Relaxed structures from a DFT study of the W vacancy at the stacking fault on (110) in WSi2 (I4/mmm)

They can include metastable forms and reference structures, such as a clean host or a free molecule. Learned potentials proposed many of the starting structures, and made any amorphous part.

A guest at one site (Si88W43), relaxed in r2SCAN:
131
Lattice="9.0289 0 0 4.4602 7.8503 0 -2.2572 0 24.9182" pbc="T T T"
Si 1.114 0.649 1.179
Si 5.628 0.648 1.179
W 3.372 1.963 1.176
W 7.887 1.963 1.173
Si 5.63 3.276 1.179
Si 10.145 3.277 1.179
Si 3.343 4.573 1.178
Si 7.857 4.573 1.181
W 5.602 5.888 1.174
W 10.116 5.888 1.174
Si 7.861 7.202 1.178
Si 12.376 7.203 1.181
W 2.226 3.931 3.45
W 0.002 0.001 3.453
Si 2.262 1.316 3.466
Si 6.772 1.315 3.453
Si 4.482 2.609 3.466
Si 9.001 2.61 3.454
W 6.743 3.925 3.454
Si 4.488 5.238 3.453
Si 9.002 5.239 3.456
Si 6.716 6.538 3.454
Si 11.231 6.536 3.456
W 8.979 7.844 3.45
Si 5.626 0.656 5.724
W 3.372 1.963 5.723
W 7.886 1.963 5.721
Si 10.147 3.269 5.724
Si 3.35 4.564 5.723
Si 7.855 4.569 5.731
W 5.602 5.888 5.721
W 10.116 5.888 5.743
Si 7.854 7.212 5.723
Si 12.379 7.206 5.731
Si 1.124 0.655 5.761
Si 5.621 3.27 5.76
W 0.001 0.005 7.993
Si 6.775 1.315 7.993
Si 8.997 2.61 7.993
W 2.217 3.932 7.997
W 6.741 3.919 7.993
Si 4.487 5.239 7.981
Si 8.984 5.229 8.003
Si 6.717 6.536 7.98
Si 11.248 6.546 8.003
W 8.987 7.843 7.996
Si 2.289 1.337 8.138
Si 4.455 2.589 8.135
Si 5.621 0.659 10.24
Si 1.121 3.266 10.241
Si 3.397 4.49 10.201
Si 7.875 4.576 10.242
W 5.603 5.888 10.239
Si 3.329 7.201 10.241
Si 7.808 7.287 10.2
Si 1.226 0.658 10.278
W 7.887 1.963 10.255
Si 5.52 3.268 10.279
W 10.117 5.888 10.257
Si 3.374 0.707 12.328
Si 3.371 3.217 12.331
Si 7.925 0.614 12.447
Si 7.85 3.311 12.447
W 1.116 1.946 12.47
W 5.63 1.979 12.47
Si 5.634 4.565 12.466
Si 10.153 4.554 12.462
W 3.336 5.877 12.461
W 7.87 5.899 12.462
Si 5.573 7.211 12.467
Si 10.081 7.222 12.461
W 2.251 0.006 14.705
Si -0.006 1.321 14.718
Si 4.51 1.306 14.695
Si 2.235 2.618 14.695
Si 6.752 2.604 14.718
W 4.494 3.919 14.704
W 9 3.93 14.713
Si 2.239 5.231 14.709
Si 6.747 5.245 14.712
Si 4.459 6.53 14.711
Si 8.966 6.545 14.709
W 11.235 7.845 14.713
Si -1.144 0.644 16.99
Si 3.367 0.648 16.984
W 1.115 1.965 16.983
W 5.629 1.96 16.983
Si 3.377 3.277 16.983
Si 7.889 3.281 16.99
Si 1.086 4.573 16.988
Si 5.598 4.571 16.982
W 3.345 5.887 16.988
W 7.86 5.888 16.989
Si 5.608 7.204 16.98
Si 10.119 7.202 16.988
W 2.257 0.001 19.263
W 6.772 0 19.263
Si 0.003 1.316 19.262
Si 4.516 1.315 19.262
Si 2.228 2.61 19.262
Si 6.742 2.61 19.263
W 4.488 3.925 19.263
W 9.002 3.925 19.264
Si 2.232 5.239 19.263
Si 6.746 5.24 19.263
Si 4.459 6.536 19.263
Si 8.972 6.536 19.264
Si -1.143 0.648 21.541
Si 3.37 0.648 21.54
W 1.115 1.963 21.538
W 5.629 1.962 21.539
Si 3.374 3.277 21.541
Si 7.888 3.277 21.541
Si 1.086 4.573 21.541
Si 5.601 4.573 21.541
W 3.345 5.888 21.539
W 7.86 5.888 21.54
Si 5.604 7.203 21.541
Si 10.118 7.202 21.542
W 2.257 0 23.816
W 6.772 0 23.817
Si 0.002 1.315 23.82
Si 4.516 1.314 23.819
Si 2.228 2.611 23.82
Si 6.743 2.611 23.819
W 4.487 3.925 23.817
W 9.002 3.925 23.816
Si 2.231 5.24 23.819
Si 6.746 5.24 23.82
Si 4.459 6.536 23.819
Si 8.973 6.536 23.82

A guest at one site (Si88W43), relaxed in r2SCAN:
131
Lattice="9.0289 0 0 4.4602 7.8503 0 -2.2572 0 24.9182" pbc="T T T"
Si 1.113 0.647 1.176
Si 5.628 0.647 1.172
W 3.372 1.962 1.175
W 7.883 1.969 1.172
Si 5.63 3.276 1.176
Si 10.146 3.276 1.172
Si 3.343 4.574 1.172
Si 7.859 4.573 1.176
W 5.606 5.881 1.172
W 10.117 5.888 1.175
Si 7.861 7.202 1.172
Si 12.376 7.202 1.175
W 0 0 3.431
W 4.514 0 3.445
Si 6.774 1.305 3.442
Si 4.483 2.608 3.45
Si 9.007 2.606 3.441
W 2.23 3.925 3.443
Si 4.482 5.244 3.441
Si 9.006 5.242 3.449
Si 6.715 6.544 3.442
Si 2.251 1.31 3.466
W 6.745 3.925 3.472
Si 11.239 6.54 3.466
Si 5.631 0.648 5.709
W 3.367 1.956 5.724
W 7.893 1.955 5.721
Si 5.626 3.271 5.733
Si 10.146 3.275 5.709
Si 3.344 4.575 5.709
Si 7.863 4.579 5.733
W 5.596 5.894 5.721
W 10.122 5.894 5.724
Si 7.858 7.203 5.708
Si 1.077 0.629 5.77
Si 12.412 7.221 5.771
W 4.514 -0.001 7.995
Si 2.249 1.304 7.982
Si 6.844 1.271 7.976
Si 8.999 2.542 7.981
Si 4.487 2.617 7.981
W 2.23 3.924 7.981
W 6.745 3.925 7.996
Si 9.002 5.233 7.981
Si 4.491 5.307 7.981
Si 11.24 6.546 7.982
Si 6.645 6.579 7.976
Si 1.08 0.648 10.176
Si 5.669 0.645 10.24
W 3.362 1.956 10.241
W 7.91 1.959 10.239
Si 1.088 3.272 10.245
Si 5.582 3.283 10.225
Si 3.372 4.58 10.246
Si 7.907 4.567 10.225
W 5.578 5.891 10.239
W 10.129 5.895 10.241
Si 3.38 7.202 10.177
Si 7.82 7.206 10.239
Si 3.397 0.642 12.459
Si 7.913 0.635 12.452
W 1.108 1.969 12.469
W 5.625 1.965 12.466
Si 3.342 3.283 12.463
Si 7.853 3.28 12.466
Si 5.637 4.57 12.466
Si 10.146 4.569 12.464
W 3.352 5.882 12.471
W 7.864 5.886 12.464
Si 5.577 7.215 12.452
Si 10.091 7.209 12.459
W 2.259 0 14.719
W 6.77 0.001 14.72
Si 0.002 1.312 14.723
Si 4.515 1.313 14.725
Si 2.226 2.613 14.725
Si 6.74 2.613 14.727
W 4.488 3.927 14.722
W 9.002 3.925 14.722
Si 2.233 5.239 14.725
Si 6.749 5.238 14.727
Si 4.458 6.539 14.723
Si 8.973 6.538 14.725
Si -1.146 0.646 16.999
Si 3.368 0.647 17
W 1.115 1.962 16.993
W 5.629 1.963 16.995
Si 3.376 3.279 17
Si 7.891 3.279 16.999
Si 1.083 4.572 17
Si 5.598 4.572 17
W 3.345 5.888 16.994
W 7.859 5.888 16.995
Si 5.606 7.204 16.999
Si 10.12 7.204 16.999
W 2.257 0 19.27
W 6.772 0 19.269
Si 0.003 1.315 19.272
Si 4.517 1.315 19.272
Si 2.228 2.61 19.272
Si 6.742 2.61 19.272
W 4.487 3.925 19.269
W 9.002 3.925 19.27
Si 2.233 5.24 19.272
Si 6.747 5.24 19.272
Si 4.458 6.535 19.272
Si 8.972 6.535 19.273
Si -1.143 0.648 21.546
Si 3.371 0.648 21.545
W 1.115 1.963 21.544
W 5.63 1.962 21.542
Si 3.374 3.277 21.547
Si 7.888 3.277 21.545
Si 1.087 4.573 21.545
Si 5.601 4.573 21.546
W 3.345 5.888 21.543
W 7.859 5.888 21.544
Si 5.604 7.202 21.545
Si 10.118 7.202 21.546
W 2.257 0 23.817
W 6.772 0 23.818
Si 0.002 1.315 23.819
Si 4.516 1.315 23.819
Si 2.228 2.61 23.82
Si 6.743 2.611 23.819
W 4.487 3.925 23.816
W 9.002 3.925 23.817
Si 2.232 5.239 23.819
Si 6.747 5.24 23.82
Si 4.459 6.535 23.819
Si 8.973 6.536 23.819

A guest at one site (Si88W43), relaxed in r2SCAN:
131
Lattice="9.0289 0 0 4.4602 7.8503 0 -2.2572 0 24.9182" pbc="T T T"
Si 1.122 0.652 1.195
Si 5.628 0.657 1.172
W 3.372 1.962 1.161
W 7.887 1.963 1.173
Si 5.623 3.272 1.195
Si 10.146 3.267 1.172
Si 3.352 4.568 1.172
Si 7.855 4.571 1.178
W 5.603 5.887 1.173
W 10.117 5.888 1.202
Si 7.853 7.206 1.172
Si 12.378 7.203 1.178
W 4.51 0.007 3.45
Si 6.77 1.314 3.44
Si 9.004 2.611 3.44
W 2.235 3.918 3.45
Si 4.488 5.237 3.441
Si 6.717 6.538 3.441
W 0.009 0.006 3.451
Si 2.292 1.334 3.498
Si 4.453 2.591 3.497
W 6.735 3.919 3.451
Si 8.994 5.234 3.463
Si 11.24 6.541 3.463
Si 1.112 0.648 5.715
Si 5.562 0.679 5.707
W 7.887 1.963 5.717
Si 10.211 3.246 5.707
Si 5.633 3.276 5.715
Si 3.338 4.505 5.709
Si 7.86 4.575 5.711
W 5.602 5.888 5.714
W 10.117 5.888 5.716
Si 12.374 7.2 5.711
Si 7.867 7.27 5.709
Si 2.303 1.335 7.902
Si 4.442 2.59 7.902
W 0.004 0.004 7.979
W 4.505 0.009 7.979
Si 6.768 1.312 7.981
Si 9.005 2.614 7.981
W 2.24 3.917 7.979
W 6.739 3.921 7.979
Si 4.486 5.232 7.979
Si 8.994 5.233 7.958
Si 6.718 6.544 7.98
Si 11.24 6.543 7.957
Si 1.153 0.655 10.211
Si 5.655 0.652 10.238
W 7.888 1.963 10.232
Si 1.09 3.273 10.239
Si 5.591 3.271 10.21
Si 3.378 4.567 10.237
Si 7.884 4.57 10.233
W 5.603 5.888 10.238
W 10.116 5.888 10.206
Si 3.321 7.206 10.232
Si 7.827 7.209 10.237
W 3.372 1.962 10.253
Si 3.401 0.647 12.464
Si 7.911 0.647 12.462
W 1.11 1.966 12.472
W 5.634 1.96 12.47
Si 3.344 3.279 12.464
Si 7.861 3.279 12.462
Si 5.631 4.564 12.458
Si 10.14 4.576 12.462
W 3.34 5.89 12.467
W 7.865 5.886 12.469
Si 5.573 7.212 12.458
Si 10.094 7.199 12.462
W 2.257 0 14.722
W 6.772 0 14.727
Si 0.002 1.314 14.731
Si 4.518 1.313 14.729
Si 2.227 2.613 14.729
Si 6.742 2.612 14.73
W 4.488 3.926 14.722
W 9.002 3.926 14.727
Si 2.233 5.238 14.73
Si 6.746 5.237 14.728
Si 4.457 6.539 14.728
Si 8.972 6.538 14.731
Si -1.147 0.646 17.004
Si 3.368 0.646 17.003
W 1.115 1.962 16.997
W 5.629 1.963 16.997
Si 3.377 3.279 17.003
Si 7.891 3.279 17.003
Si 1.084 4.572 17.004
Si 5.598 4.572 17.003
W 3.346 5.887 16.997
W 7.859 5.888 16.997
Si 5.606 7.204 17.003
Si 10.121 7.204 17.003
W 2.257 0.001 19.272
W 6.772 0 19.274
Si 0.002 1.315 19.276
Si 4.517 1.315 19.275
Si 2.228 2.61 19.276
Si 6.742 2.61 19.276
W 4.488 3.925 19.274
W 9.002 3.925 19.272
Si 2.233 5.24 19.275
Si 6.747 5.24 19.277
Si 4.458 6.535 19.275
Si 8.972 6.535 19.277
Si -1.144 0.648 21.549
Si 3.371 0.648 21.549
W 1.115 1.963 21.547
W 5.629 1.962 21.547
Si 3.374 3.277 21.548
Si 7.888 3.278 21.55
Si 1.086 4.573 21.549
W 3.345 5.888 21.547
W 7.86 5.888 21.545
Si 5.604 7.202 21.55
Si 5.6 4.573 21.551
Si 10.119 7.203 21.551
W 6.772 0 23.823
Si 0.003 1.315 23.823
Si 4.516 1.315 23.82
Si 2.228 2.61 23.824
Si 6.743 2.61 23.82
W 4.487 3.925 23.823
W 8.998 3.931 23.82
Si 2.232 5.239 23.82
Si 6.746 5.239 23.825
Si 4.458 6.536 23.82
Si 8.974 6.536 23.825
W 6.721 7.844 23.82

A guest at one site (Si88W43), relaxed in r2SCAN:
131
Lattice="9.0289 0 0 4.4602 7.8503 0 -2.2572 0 24.9182" pbc="T T T"
Si 1.116 0.65 1.168
Si 5.565 0.68 1.167
W 7.887 1.963 1.168
Si 10.209 3.244 1.168
Si 5.628 3.275 1.168
Si 3.341 4.502 1.167
Si 7.864 4.576 1.168
W 5.603 5.888 1.169
W 10.117 5.888 1.168
Si 12.37 7.199 1.168
Si 7.864 7.272 1.168
W 0.008 0.005 3.431
W 4.51 0.008 3.433
Si 2.295 1.336 3.37
Si 6.769 1.315 3.438
Si 4.45 2.59 3.369
Si 9.005 2.61 3.438
W 2.235 3.917 3.433
W 6.736 3.921 3.432
Si 4.487 5.236 3.438
Si 8.995 5.235 3.415
Si 6.718 6.54 3.439
Si 11.238 6.541 3.415
Si 1.12 0.652 5.68
Si 5.624 0.655 5.703
W 3.372 1.962 5.723
W 7.887 1.963 5.711
Si 5.625 3.273 5.679
Si 10.15 3.27 5.703
Si 3.348 4.565 5.703
Si 7.854 4.57 5.698
W 5.602 5.888 5.711
W 10.117 5.888 5.683
Si 7.857 7.21 5.703
Si 12.38 7.205 5.698
W 0 0 7.978
Si 2.262 1.313 7.97
Si 6.774 1.312 7.973
Si 4.483 2.612 7.97
Si 9 2.613 7.973
W 2.227 3.931 7.981
W 6.744 3.924 7.978
Si 4.49 5.237 7.973
Si 9.005 5.238 7.969
Si 6.715 6.538 7.974
Si 11.229 6.537 7.969
W 8.979 7.843 7.981
Si 1.142 0.646 10.239
Si 5.654 0.645 10.238
W 3.372 1.962 10.236
W 7.887 1.963 10.236
Si 1.09 3.28 10.238
Si 5.603 3.279 10.239
Si 3.369 4.571 10.238
Si 7.886 4.571 10.237
W 5.603 5.888 10.236
W 10.116 5.887 10.239
Si 3.319 7.204 10.236
Si 7.835 7.205 10.239
Si 3.398 0.646 12.47
Si 7.913 0.646 12.468
W 1.115 1.963 12.475
W 5.629 1.963 12.474
Si 3.346 3.279 12.469
Si 7.86 3.28 12.468
Si 5.628 4.572 12.469
Si 10.143 4.57 12.469
W 3.345 5.888 12.474
W 7.859 5.888 12.475
Si 5.577 7.204 12.469
Si 10.09 7.205 12.469
W 2.256 0.001 14.728
W 6.771 0 14.729
Si 0.003 1.313 14.736
Si 4.517 1.313 14.736
Si 2.227 2.613 14.737
Si 6.741 2.613 14.735
W 4.487 3.926 14.73
W 9.002 3.925 14.728
Si 2.232 5.238 14.736
Si 6.747 5.238 14.737
Si 4.457 6.538 14.736
Si 8.971 6.538 14.737
Si -1.147 0.647 17.009
Si 3.367 0.646 17.01
W 1.115 1.963 17.001
W 5.629 1.963 17.001
Si 3.376 3.279 17.009
Si 7.891 3.28 17.009
Si 1.083 4.572 17.01
Si 5.597 4.571 17.011
W 3.345 5.888 17.001
W 7.859 5.888 17
Si 5.607 7.204 17.009
Si 10.122 7.205 17.011
W 6.772 0 19.28
Si 0.004 1.316 19.284
Si 4.517 1.315 19.28
Si 2.226 2.609 19.284
Si 6.742 2.61 19.28
W 4.487 3.925 19.28
W 8.998 3.932 19.276
Si 2.233 5.24 19.279
Si 6.747 5.24 19.284
Si 4.458 6.536 19.28
Si 8.972 6.535 19.284
W 6.721 7.844 19.276
Si 3.37 0.657 21.55
W 1.115 1.962 21.536
W 5.63 1.962 21.547
Si 1.094 4.568 21.55
W 3.345 5.887 21.547
Si -1.135 0.653 21.573
Si 3.365 3.272 21.573
Si 7.889 3.268 21.55
Si 5.599 4.572 21.555
W 7.86 5.887 21.574
Si 5.596 7.208 21.55
Si 10.121 7.204 21.555
W 2.253 0.007 23.822
W 6.78 0.005 23.824
Si 4.511 1.314 23.815
Si 6.748 2.611 23.816
W 4.479 3.92 23.824
W 9.006 3.918 23.822
Si 2.229 5.236 23.815
Si 6.737 5.234 23.839
Si 4.461 6.54 23.815
Si 8.982 6.541 23.839
Si 0.035 1.334 23.884
Si 2.195 2.591 23.882

A guest at one site (Si88W43), relaxed in r2SCAN:
131
Lattice="9.0289 0 0 4.4602 7.8503 0 -2.2572 0 24.9182" pbc="T T T"
Si 5.594 0.628 1.098
Si 10.136 3.272 1.144
Si 3.352 4.578 1.144
Si 7.895 7.222 1.1
Si 1.119 0.648 1.168
W 3.377 1.955 1.162
W 7.878 1.958 1.16
Si 5.628 3.272 1.168
Si 7.861 4.578 1.168
W 5.611 5.893 1.16
W 10.112 5.896 1.162
Si 12.37 7.202 1.168
W 0 0 3.437
W 4.514 0 3.448
Si 2.261 1.306 3.433
Si 6.765 1.31 3.41
Si 4.492 2.604 3.434
Si 8.997 2.609 3.428
W 2.23 3.925 3.409
W 6.744 3.925 3.437
Si 4.492 5.241 3.428
Si 8.997 5.246 3.433
Si 6.724 6.54 3.41
Si 11.228 6.544 3.433
Si 1.111 0.646 5.703
Si 5.623 0.645 5.699
W 3.369 1.969 5.711
W 7.886 1.962 5.708
Si 5.634 3.278 5.703
Si 10.149 3.279 5.698
Si 3.34 4.571 5.699
Si 7.855 4.572 5.703
W 5.603 5.888 5.707
W 10.121 5.881 5.711
Si 7.866 7.205 5.698
Si 12.378 7.204 5.703
W 0 0 7.983
W 4.515 0 7.982
Si 2.261 1.313 7.974
Si 6.774 1.312 7.975
Si 4.484 2.612 7.974
Si 8.999 2.612 7.973
W 2.23 3.925 7.984
W 6.744 3.925 7.983
Si 4.491 5.238 7.972
Si 9.006 5.238 7.974
Si 6.715 6.538 7.975
Si 11.228 6.537 7.974
Si 1.142 0.645 10.242
Si 5.654 0.646 10.241
W 3.373 1.962 10.238
W 7.887 1.963 10.237
Si 1.09 3.28 10.24
Si 5.603 3.279 10.242
Si 3.37 4.571 10.24
Si 7.886 4.571 10.242
W 5.602 5.888 10.236
W 10.116 5.888 10.239
Si 3.319 7.204 10.242
Si 7.835 7.205 10.241
Si 3.397 0.645 12.472
Si 7.913 0.646 12.471
W 1.116 1.963 12.474
W 5.629 1.963 12.477
Si 3.346 3.279 12.471
Si 7.861 3.28 12.473
Si 5.629 4.571 12.471
Si 10.142 4.57 12.473
W 3.345 5.887 12.476
W 7.859 5.889 12.475
Si 5.578 7.204 12.472
Si 10.09 7.205 12.471
W 2.257 0 14.731
W 6.772 0 14.73
Si 0.003 1.314 14.739
Si 4.517 1.313 14.738
Si 2.226 2.612 14.739
Si 6.741 2.613 14.741
W 4.487 3.925 14.73
W 9.002 3.925 14.729
Si 2.233 5.238 14.74
Si 6.748 5.238 14.739
Si 4.457 6.538 14.738
Si 8.971 6.537 14.739
Si -1.146 0.646 17.01
Si 3.366 0.645 17.015
W 1.111 1.969 17.002
W 5.629 1.962 17.005
Si 3.376 3.279 17.01
Si 7.892 3.279 17.014
Si 1.083 4.571 17.015
Si 5.598 4.572 17.01
W 3.345 5.888 17.005
W 7.863 5.881 17.002
Si 5.609 7.205 17.014
Si 10.121 7.204 17.01
W 2.258 0 19.265
W 6.772 0 19.276
Si 0.004 1.306 19.279
Si 4.508 1.31 19.303
Si 2.235 2.604 19.279
Si 6.74 2.609 19.285
W 4.488 3.925 19.276
W 9.002 3.925 19.304
Si 2.235 5.242 19.285
Si 6.74 5.246 19.279
Si 4.467 6.541 19.303
Si 8.971 6.544 19.28
Si -1.138 0.648 21.545
Si 3.371 3.273 21.545
Si 5.604 4.578 21.545
Si 10.113 7.202 21.545
Si 3.337 0.628 21.612
W 1.12 1.955 21.551
W 5.621 1.958 21.553
Si 7.879 3.272 21.569
Si 1.096 4.578 21.569
W 3.354 5.892 21.553
W 7.855 5.895 21.551
Si 5.638 7.222 21.614
W 6.772 0 23.816
Si 0.065 1.282 23.816
Si 4.513 1.313 23.816
Si 2.226 2.539 23.815
Si 6.748 2.614 23.816
W 4.487 3.925 23.816
W 9.002 3.925 23.816
Si 2.226 5.236 23.815
Si 6.749 5.311 23.816
Si 4.462 6.537 23.815
Si 8.91 6.568 23.815
